Relaxed crystal structures

KNa2As (Fm-3m), relaxed in r2SCAN+rVV10:
{"group": "Fm-3m", "cell": {"a": 7.291}, "sites": [["As", "4a", 0, 0, 0], ["K", "4b", 0.5, 0.5, 0.5], ["Na", "8c", 0.25, 0.25, 0.25]]}

GeAs2Te4 (Cm), relaxed in r2SCAN+rVV10:
{"group": "Cm", "cell": {"a": 7.191, "b": 4.092, "c": 13.339, "beta": 100.21}, "sites": [["Ge", "2a", 0, 0, 0], ["As", "2a", 0.4366, 0, 0.2733], ["As", "2a", 0.5755, 0, 0.7266], ["Te", "2a", 0.1129, 0, 0.3925], ["Te", "2a", 0.2623, 0, 0.8674], ["Te", "2a", 0.6867, 0, 0.1312], ["Te", "2a", 0.8437, 0, 0.6077]]}

ThRu4Sb2As10 (C2/m), relaxed in r2SCAN:
{"group": "I2/m", "cell": {"a": 8.62, "b": 8.779, "c": 8.622, "beta": 89.88}, "sites": [["Th", "2a", 0, 0, 0], ["Ru", "4e", 0.25, 0.25, 0.25], ["Ru", "4f", 0.25, 0.25, 0.75], ["Sb", "4i", 0.1497, 0, 0.3575], ["As", "4i", 0.84, 0, 0.3315], ["As", "8j", 0.0002, 0.3458, 0.1488], ["As", "8j", 0.3458, 0.1489, -0.0001]]}

BiRh2AsTe2 (P21), relaxed in r2SCAN+rVV10:
{"group": "P2_1", "cell": {"a": 6.367, "b": 6.368, "c": 6.381, "beta": 88.26}, "sites": [["Rh", "2a", 0.9872, 0.99, 0.76], ["Rh", "2a", 0.4951, -0.0032, 0.2351], ["As", "2a", 0.3777, 0.367, 0.1254], ["Te", "2a", 0.6216, 0.6131, 0.364], ["Bi", "2a", 0.1308, 0.6187, 0.619], ["Te", "2a", 0.8703, 0.3625, 0.884]]}

CoAsTe (Pbca), relaxed in r2SCAN+rVV10:
{"group": "Pbca", "cell": {"a": 5.962, "b": 6.074, "c": 11.905}, "sites": [["Co", "8c", 0.0101, 0.1712, 0.1209], ["As", "8c", 0.1389, 0.6774, 0.5617], ["Te", "8c", 0.1208, 0.0546, 0.3212]]}

CoAsTe (P21/c), relaxed in r2SCAN+rVV10:
{"group": "P2_1/c", "cell": {"a": 6.194, "b": 5.956, "c": 6.176, "beta": 106.41}, "sites": [["Co", "4e", 0.2351, 0.0128, 0.2452], ["As", "4e", 0.1317, 0.1368, 0.8653], ["Te", "4e", 0.3489, 0.6296, 0.1491]]}
